Relaxed structures: Hg0.6875Cd0.3125Te/Hg0.375Cd0.375Mg0.25Te on CdTe(001)

Each layer is strained to the substrate's lattice, and an alloy is one quasirandom cell.

Bulk Hg0.375Cd0.375Mg0.25Te, strained in its (001) plane (6 Cd, 6 Hg, 4 Mg and 16 Te atoms), relaxed in r2SCAN+rVV10:
32
Lattice="9.232 0 0 0 9.232 0 0 0 12.9755" pbc="T T T"
Hg 9.213 0 0.81
Cd 4.625 4.617 0.79
Hg 9.221 4.614 0.801
Mg 4.616 9.231 0.803
Te 6.884 0.031 2.433
Te 2.31 4.617 2.415
Te 6.916 4.589 2.45
Te 2.322 9.23 2.402
Hg 2.303 6.928 4.05
Hg 6.917 6.931 4.046
Hg 2.308 2.303 4.051
Mg 6.924 2.303 4.051
Te 4.648 2.308 5.665
Te 9.205 2.315 5.659
Te 4.612 6.923 5.694
Te 9.226 6.921 5.682
Cd 4.629 0.009 7.304
Hg 9.219 0.007 7.303
Cd 4.632 4.606 7.308
Cd 9.224 4.608 7.311
Te 2.314 0.001 8.922
Te 2.313 4.616 8.924
Te 6.917 0.001 8.973
Te 6.927 4.614 8.971
Mg 6.921 2.309 10.541
Mg 6.923 6.922 10.537
Cd 2.324 2.308 10.554
Cd 2.322 6.924 10.556
Te 9.213 2.306 12.13
Te 9.211 6.924 12.137
Te 4.649 2.279 12.166
Te 4.651 6.952 12.166

A superlattice of the two layers (13 Cd, 29 Hg, 6 Mg and 48 Te atoms), relaxed in r2SCAN:
96
Lattice="9.232 0 0 0 9.232 0 0 0 39.0884" pbc="T T T"
Hg 0 0.007 0.808
Cd 4.614 0.009 0.815
Hg 0.001 4.612 0.801
Hg 4.617 4.609 0.811
Te 2.307 0.003 2.444
Te 6.921 0.002 2.448
Te 2.306 4.611 2.442
Te 6.928 4.613 2.448
Hg 2.306 2.308 4.087
Hg 6.924 2.307 4.088
Hg 2.307 6.923 4.078
Hg 6.924 6.924 4.083
Te -0.001 2.307 5.726
Te 4.615 2.309 5.728
Te 0.001 6.924 5.719
Te 4.614 6.92 5.723
Hg 0 4.617 7.357
Cd 4.617 4.615 7.359
Hg -0.001 9.23 7.358
Hg 4.616 9.23 7.361
Te 6.925 0 9.005
Te 2.312 4.621 8.995
Te 6.918 4.617 8.999
Te 2.306 9.227 9.001
Hg 2.309 2.309 10.631
Cd 6.923 2.311 10.629
Cd 2.307 6.92 10.634
Cd 6.922 6.921 10.631
Te 4.621 2.305 12.269
Te 9.229 2.312 12.265
Te 4.615 6.928 12.262
Te 9.231 6.921 12.26
Hg 9.229 0 13.9
Hg 4.614 4.617 13.907
Hg 9.23 4.617 13.911
Cd 4.612 9.229 13.901
Te 2.308 4.618 15.547
Te 6.919 4.617 15.547
Te 2.308 9.229 15.534
Te 6.917 9.231 15.533
Hg 2.314 2.304 17.176
Hg 6.914 2.304 17.177
Hg 2.309 6.926 17.183
Hg 6.915 6.927 17.18
Te 4.614 2.277 18.836
Te 9.23 2.307 18.799
Te 4.613 6.948 18.84
Te 9.225 6.923 18.812
Hg 9.219 0.001 20.445
Cd 4.625 4.614 20.427
Hg 9.223 4.612 20.439
Mg 4.621 9.228 20.434
Te 2.335 0 22.036
Te 6.884 0.032 22.058
Te 2.313 4.617 22.058
Te 6.916 4.584 22.084
Hg 2.317 2.301 23.689
Mg 6.932 2.297 23.678
Hg 2.307 6.931 23.687
Hg 6.918 6.931 23.676
Te 4.664 2.308 25.294
Te 9.205 2.315 25.287
Te 4.617 6.926 25.328
Te 9.225 6.925 25.313
Cd 4.632 0.012 26.938
Hg 9.216 0.01 26.937
Cd 4.635 4.606 26.939
Cd 9.222 4.609 26.941
Te 2.314 0.003 28.551
Te 6.915 0.002 28.61
Te 2.314 4.617 28.551
Te 6.927 4.616 28.604
Cd 2.322 2.31 30.182
Mg 6.913 2.311 30.163
Cd 2.319 6.926 30.184
Mg 6.914 6.922 30.162
Te 9.203 2.31 31.745
Te 4.651 2.276 31.788
Te 9.199 6.924 31.754
Te 4.652 6.953 31.789
Hg 9.208 0.003 33.398
Cd 4.628 4.616 33.386
Hg 9.216 4.615 33.395
Mg 4.622 9.229 33.391
Te 2.327 0 34.976
Te 6.881 0.04 35.025
Te 2.31 4.616 35.002
Te 6.915 4.586 35.051
Hg 2.315 2.3 36.634
Mg 6.93 2.304 36.647
Hg 2.306 6.931 36.628
Hg 6.917 6.935 36.636
Te 9.216 2.306 38.24
Te 4.649 2.3 38.251
Te 0 6.929 38.262
Te 4.608 6.929 38.28
